Relaxed structures: Ta2Cr2AlC3

Biaxial strain was applied to Ta2Cr2AlC3 in the (0001) plane. Positive strain is tensile. Indices refer to the conventional cell of the ordered crystal (P63/mmc). The atoms and the rest of the lattice relaxed, so that the only stress is the imposed one.

Ta2Cr2AlC3 (P63/mmc), -1% biaxial strain in the (0001) plane, spin-polarized, relaxed in PBEsol (VASP):
{"group": "P6_3/mmc", "cell": {"a": 2.994, "c": 22.844}, "sites": [["Al", "2c", "1/3", "2/3", 0.25], ["C", "2a", 0, 0, 0], ["C", "4f", "1/3", "2/3", 0.6187], ["Cr", "4e", 0, 0, 0.1582], ["Ta", "4f", "1/3", "2/3", 0.0597]]}

Ta2Cr2AlC3 (P63/mmc), -0.5% biaxial strain in the (0001) plane, spin-polarized, relaxed in PBEsol (VASP):
{"group": "P6_3/mmc", "cell": {"a": 3.009, "c": 22.76}, "sites": [["Al", "2c", "1/3", "2/3", 0.25], ["C", "2a", 0, 0, 0], ["C", "4f", "1/3", "2/3", 0.6187], ["Cr", "4e", 0, 0, 0.1582], ["Ta", "4f", "1/3", "2/3", 0.0597]]}

Ta2Cr2AlC3 (P63/mmc), +0.5% biaxial strain in the (0001) plane, spin-polarized, relaxed in PBEsol (VASP):
{"group": "P6_3/mmc", "cell": {"a": 3.039, "c": 22.611}, "sites": [["Al", "2c", "1/3", "2/3", 0.25], ["C", "2a", 0, 0, 0], ["C", "4f", "1/3", "2/3", 0.6186], ["Cr", "4e", 0, 0, 0.1582], ["Ta", "4f", "1/3", "2/3", 0.0597]]}

Ta2Cr2AlC3 (P63/mmc), +1% biaxial strain in the (0001) plane, spin-polarized, relaxed in PBEsol (VASP):
{"group": "P6_3/mmc", "cell": {"a": 3.055, "c": 22.539}, "sites": [["Al", "2c", "1/3", "2/3", 0.25], ["C", "2a", 0, 0, 0], ["C", "4f", "1/3", "2/3", 0.6186], ["Cr", "4e", 0, 0, 0.1582], ["Ta", "4f", "1/3", "2/3", 0.0598]]}

Ta2Cr2AlC3 (P63/mmc), +1% biaxial strain in the (0001) plane, other dimensions held, spin-polarized, relaxed in PBEsol (VASP):
{"group": "P6_3/mmc", "cell": {"a": 3.055, "c": 22.679}, "sites": [["Al", "2c", "1/3", "2/3", 0.25], ["C", "2a", 0, 0, 0], ["C", "4f", "1/3", "2/3", 0.6183], ["Cr", "4e", 0, 0, 0.1578], ["Ta", "4f", "1/3", "2/3", 0.0596]]}
